Relaxed crystal structures

AcPoCl (Pnma), relaxed in r2SCAN+rVV10:
{"group": "Pnma", "cell": {"a": 8.287, "b": 4.738, "c": 9.789}, "sites": [["Ac", "4c", 0.2329, 0.25, 0.128], ["Po", "4c", 0.4638, 0.25, 0.8297], ["Cl", "4c", 0.3653, 0.25, 0.4402]]}

SrAuCl (Pnma), relaxed in r2SCAN+rVV10:
{"group": "Pnma", "cell": {"a": 8.412, "b": 4.324, "c": 8.731}, "sites": [["Sr", "4c", 0.1963, 0.25, 0.1608], ["Au", "4c", 0.4881, 0.25, 0.8936], ["Cl", "4c", 0.3605, 0.25, 0.4438]]}

SrAuCl (P4/nmm), relaxed in r2SCAN+rVV10:
{"group": "P4/nmm", "origin": 2, "cell": {"a": 4.6, "c": 7.79}, "sites": [["Sr", "2c", 0.25, 0.25, 0.2292], ["Au", "2c", 0.25, 0.25, 0.6192], ["Cl", "2a", 0.75, 0.25, 0]]}

PbICl (F-43m), relaxed in r2SCAN+rVV10:
{"group": "F-43m", "cell": {"a": 7.445}, "sites": [["Pb", "4a", 0, 0, 0], ["I", "4c", 0.25, 0.25, 0.25], ["Cl", "4d", 0.75, 0.75, 0.75]]}

CuAsCl (P-3m1), relaxed in r2SCAN+rVV10:
{"group": "P-3m1", "cell": {"a": 3.661, "c": 10.698}, "sites": [["As", "2d", "1/3", "2/3", 0.0625], ["Cu", "2d", "1/3", "2/3", 0.276], ["Cl", "2d", "1/3", "2/3", 0.6394]]}

AgSbCl (P-3m1), relaxed in r2SCAN+rVV10:
{"group": "P-3m1", "cell": {"a": 4.302, "c": 10.604}, "sites": [["Sb", "2d", "1/3", "2/3", 0.0721], ["Ag", "2d", "1/3", "2/3", 0.3339], ["Cl", "2d", "1/3", "2/3", 0.622]]}

AgAsCl (P-3m1), relaxed in r2SCAN+rVV10:
{"group": "P-3m1", "cell": {"a": 3.739, "c": 11.763}, "sites": [["As", "2d", "1/3", "2/3", 0.0562], ["Ag", "2d", "1/3", "2/3", 0.2649], ["Cl", "2d", "1/3", "2/3", 0.6232]]}

CuSbCl (P-3m1), relaxed in r2SCAN+rVV10:
{"group": "P-3m1", "cell": {"a": 3.951, "c": 10.611}, "sites": [["Sb", "2d", "1/3", "2/3", 0.0783], ["Cu", "2d", "1/3", "2/3", 0.3199], ["Cl", "2d", "1/3", "2/3", 0.6306]]}

SrICl (P-62m), relaxed in r2SCAN+rVV10:
{"group": "P-62m", "cell": {"a": 8.115, "c": 4.8}, "sites": [["Sr", "2c", "1/3", "2/3", 0], ["Sr", "1b", 0, 0, 0.5], ["I", "3g", 0.5886, 0, 0.5], ["Cl", "3f", 0.2516, 0, 0]]}

PbICl (Amm2), relaxed in r2SCAN+rVV10:
{"group": "Amm2", "cell": {"a": 4.689, "b": 13.988, "c": 8.144}, "sites": [["Pb", "4d", 0, 0.334, 0.035], ["Pb", "2b", 0.5, 0, 0.0417], ["I", "2b", 0.5, 0, 0.6377], ["I", "4e", 0.5, 0.2954, 0.7529], ["Cl", "2a", 0, 0, 0.2987], ["Cl", "4d", 0, 0.1251, 0.9237]]}
